Relaxed structures from a DFT study of interstitial B in GaAl7N8 (Cm)

They can include metastable forms and reference structures, such as a clean host or a free molecule. Learned potentials proposed many of the starting structures, and made any amorphous part.

A periodic cell (Al28BGa4N32, atomic moments summing to 0.7 μB), relaxed in r2SCAN:
65
Lattice="-5.0094 -6.2314 -5.3961 5.0094 -6.2314 5.3961 -5.0098 -6.2314 5.3975" pbc="T T T"
Al -5.175 -7.859 -2.451
Al -2.525 -3.145 -1.865
N -4.356 -9.376 -1.781
Al -2.456 -9.336 -1.795
N -4.423 -6.264 -1.805
Al -2.498 -6.265 -1.818
N -6.751 -12.398 -0.05
N -2.036 -3.254 -0.091
Al -0.163 -3.345 -0.073
N -6.95 -9.357 0.025
Ga -5.002 -9.377 0.045
N -1.892 -9.345 0.017
Al 0.002 -9.31 0.008
N -1.968 -6.268 -0.003
Ga -0.018 -6.264 0.008
Al -5.01 -6.238 0.017
Al -7.479 -10.931 0.892
Al -2.478 -10.899 0.916
N 0.642 -10.801 0.925
N -4.396 -7.769 0.93
Al -2.507 -7.809 0.915
N 0.632 -7.814 0.92
Al -2.54 -4.729 0.906
N 0.634 -4.686 0.914
N -4.35 -10.934 0.954
N -0.277 -1.938 1.125
N -6.792 -14.024 2.737
Al -4.891 -14.019 2.715
N -6.907 -10.941 2.681
Al -5.011 -10.914 2.696
N -1.898 -10.906 2.714
Al -0.006 -10.923 2.689
Al -5 -7.786 2.708
N -1.894 -7.798 2.703
Al 0.007 -7.79 2.69
N -1.882 -4.655 2.685
Al 0.018 -4.663 2.693
N -2.042 -14.019 2.859
N 0.612 -9.358 3.507
N -4.346 -6.19 3.46
N -4.424 -15.608 3.615
Al -2.545 -15.617 3.64
N -4.398 -12.432 3.584
Al -2.526 -12.427 3.65
N -4.417 -9.35 3.619
Al -2.492 -9.343 3.616
Al -2.441 -6.223 3.588
N 0.625 -6.234 3.561
Al 2.508 -6.233 3.57
Ga -5.029 -18.469 5.241
N -1.895 -12.451 5.426
N -1.862 -9.357 5.385
Ga 0.101 -9.348 5.365
Al 0.137 -6.216 5.378
N 3.058 -6.201 5.367
B -4.142 -7.57 6.192
Al -2.486 -14.015 6.303
N 0.602 -10.951 6.302
Al -2.481 -10.884 6.3
N 0.696 -7.759 6.313
Al 2.714 -7.845 6.322
Al -2.136 -7.742 6.29
N -1.885 -14.028 8.098
N -1.899 -10.898 8.094
Al -0.01 -10.879 8.052
